Relaxed structures: Fm-3m LaBi(100) on Fm-3m Cu(100)

5 cells of LaBi(100) on 17 of Cu(100), with [031] along [03-5]; the film is strained by −0.7% and −0.7% in the plane and +0.4% along its normal. The learned potential PET-MAD placed the film on the substrate, for up to three pairs of terminations. DFT then relaxed up to 6 Å on each side of the interface, with the rest of the substrate held and the rest of the film rigid, and the same atoms of each slab alone.

The interface (20 Bi, 119 Cu and 20 La atoms), relaxed in r2SCAN+rVV10:
159
Lattice="2.5239 10.0957 0 -10.0957 2.5239 0 0 0 36" pbc="T T F"
Cu -7.572 2.523 6.506
Cu -5.048 2.523 6.506
Cu -2.524 2.523 6.506
Cu 0 2.523 6.506
Cu -7.572 5.047 6.506
Cu -5.048 5.047 6.506
Cu -2.524 5.047 6.506
Cu 0 5.047 6.506
Cu -7.572 7.571 6.506
Cu -5.048 7.571 6.506
Cu -2.524 7.571 6.506
Cu 0 7.571 6.506
Cu -7.572 10.095 6.506
Cu -5.048 10.095 6.506
Cu -2.524 10.095 6.506
Cu 0 10.095 6.506
Cu 2.524 10.094 6.506
Cu -3.787 1.261 8.224
Cu -1.263 1.261 8.224
Cu -8.834 3.785 8.224
Cu -6.311 3.785 8.224
Cu -3.787 3.785 8.224
Cu -1.263 3.785 8.224
Cu -8.834 6.308 8.224
Cu -6.311 6.308 8.224
Cu -3.787 6.308 8.224
Cu -1.263 6.308 8.224
Cu 1.261 6.308 8.224
Cu -6.311 8.832 8.224
Cu -3.787 8.832 8.224
Cu -1.263 8.832 8.224
Cu 1.261 8.832 8.224
Cu -6.311 11.356 8.224
Cu -3.787 11.356 8.224
Cu 0.001 0.001 10.002
Cu -7.571 2.525 10.002
Cu -5.047 2.525 10.002
Cu -2.523 2.525 10.002
Cu 0.001 2.525 10.002
Cu -7.571 5.049 10.002
Cu -5.047 5.049 10.002
Cu -2.523 5.049 10.002
Cu 0.001 5.049 10.002
Cu -7.571 7.573 10.002
Cu -5.047 7.573 10.002
Cu -2.523 7.573 10.002
Cu 0.001 7.573 10.002
Cu -7.571 10.097 10.002
Cu -5.047 10.097 10.002
Cu -2.523 10.097 10.002
Cu 0.001 10.097 10.002
Cu -3.786 1.262 11.756
Cu -1.262 1.262 11.756
Cu -8.834 3.786 11.756
Cu -6.31 3.786 11.756
Cu -3.786 3.786 11.756
Cu -1.262 3.786 11.756
Cu -8.834 6.31 11.756
Cu -6.31 6.31 11.756
Cu -3.786 6.31 11.756
Cu -1.262 6.31 11.756
Cu 1.262 6.31 11.756
Cu -6.31 8.834 11.756
Cu -3.786 8.834 11.756
Cu -1.262 8.834 11.756
Cu 1.262 8.834 11.756
Cu -6.31 11.358 11.756
Cu -3.786 11.358 11.756
Cu -0.001 0.006 13.55
Cu -7.584 2.515 13.544
Cu -5.046 2.523 13.549
Cu -2.518 2.526 13.548
Cu 0.002 5.042 13.549
Cu -5.053 5.05 13.549
Cu -2.512 5.059 13.542
Cu -7.56 7.559 13.544
Cu -5.05 7.551 13.54
Cu -2.505 7.572 13.539
Cu -0.002 7.57 13.548
Cu -7.57 10.101 13.55
Cu -5.07 10.097 13.539
Cu -2.525 10.116 13.538
Cu -0.01 10.107 13.542
Cu 0 2.525 13.573
Cu -7.577 5.048 13.551
Cu -6.339 3.787 15.314
Cu -3.755 3.79 15.305
Cu -3.755 6.312 15.33
Cu 1.262 6.282 15.305
Cu -6.307 8.8 15.332
Cu -3.789 8.835 15.259
Cu -1.267 8.869 15.33
Cu 1.258 8.866 15.312
Cu -3.825 11.352 15.332
Cu -3.791 1.271 15.378
Cu -1.311 1.263 15.354
Cu -8.832 3.739 15.356
Cu -1.263 3.837 15.357
Cu -8.784 6.314 15.358
Cu -6.302 6.294 15.396
Cu -1.249 6.317 15.382
Cu -6.323 11.354 15.39
Cu -0.001 2.527 16.93
Cu -5.089 2.544 17.009
Cu -4.994 5.015 17.043
Cu 0.022 7.62 17.027
Cu -7.603 10.051 17.023
Cu -4.993 7.56 17.098
Cu -2.517 7.628 17.088
Cu -5.066 10.043 17.106
Cu -2.581 10.106 17.099
Cu -7.603 2.452 17.182
Cu -2.54 2.592 17.199
Cu -7.561 4.984 17.209
Cu -2.48 5.125 17.173
Cu 0.064 5.067 17.204
Cu -7.5 7.539 17.178
Cu -0.079 10.134 17.176
Cu 2.453 10.09 17.202
Bi -3.836 8.873 19.441
La -4.581 1.546 19.714
La -0.061 2.577 19.681
Bi -7.359 3.372 19.676
Bi -2.869 4.297 19.669
La -5.641 6.122 19.723
La -1.079 7.091 19.719
Bi -8.427 7.905 19.66
Bi 0.745 9.871 19.686
La -6.6 10.675 19.718
Bi -4.606 1.557 22.996
Bi -0.061 2.577 22.991
La -7.379 3.336 22.984
La -2.839 4.339 22.983
Bi -5.612 6.117 22.999
Bi -1.078 7.12 22.997
La -8.392 7.878 22.982
La -3.846 8.885 22.962
La 0.701 9.894 22.985
Bi -6.613 10.649 22.997
La -4.602 1.567 26.316
La -0.059 2.577 26.316
Bi -7.382 3.331 26.267
Bi -2.838 4.341 26.267
La -5.612 6.111 26.316
La -1.069 7.12 26.316
Bi -8.391 7.874 26.267
Bi -3.848 8.884 26.267
Bi 0.695 9.893 26.267
La -6.621 10.654 26.316
La -7.381 3.339 29.482
La -2.838 4.348 29.482
La -8.39 7.882 29.482
La -3.847 8.891 29.482
La 0.696 9.901 29.482
Bi -4.604 1.568 29.613
Bi -0.061 2.578 29.613
Bi -5.613 6.112 29.613
Bi -1.07 7.121 29.613
Bi -6.623 10.655 29.613

The strained slab of Fm-3m LaBi(100) alone (20 Bi and 20 La atoms), relaxed in r2SCAN+rVV10:
40
Lattice="2.5239 10.0957 0 -10.0957 2.5239 0 0 0 23.04" pbc="T T F"
Bi -7.385 3.345 6.495
Bi -2.842 4.354 6.495
Bi -8.395 7.888 6.495
Bi -3.852 8.897 6.494
Bi 0.691 9.907 6.495
La -4.609 1.577 6.654
La -0.066 2.587 6.654
La -5.618 6.12 6.654
La -1.075 7.13 6.654
La -6.628 10.664 6.654
Bi -4.605 1.575 9.896
Bi -0.062 2.585 9.896
La -7.382 3.342 9.856
La -2.839 4.351 9.856
Bi -5.615 6.118 9.896
Bi -1.072 7.128 9.896
La -8.391 7.885 9.856
La -3.848 8.894 9.856
La 0.695 9.904 9.856
Bi -6.624 10.661 9.896
La -4.596 1.569 13.213
La -0.053 2.579 13.213
Bi -7.376 3.333 13.165
Bi -2.833 4.343 13.165
La -5.606 6.112 13.213
La -1.063 7.122 13.213
Bi -8.385 7.876 13.165
Bi -3.842 8.886 13.165
Bi 0.701 9.895 13.165
La -6.615 10.655 13.213
La -7.375 3.341 16.38
La -2.832 4.35 16.38
La -8.384 7.884 16.38
La -3.841 8.893 16.38
La 0.702 9.903 16.38
Bi -4.598 1.57 16.511
Bi -0.055 2.58 16.511
Bi -5.607 6.113 16.511
Bi -1.064 7.123 16.511
Bi -6.617 10.657 16.511
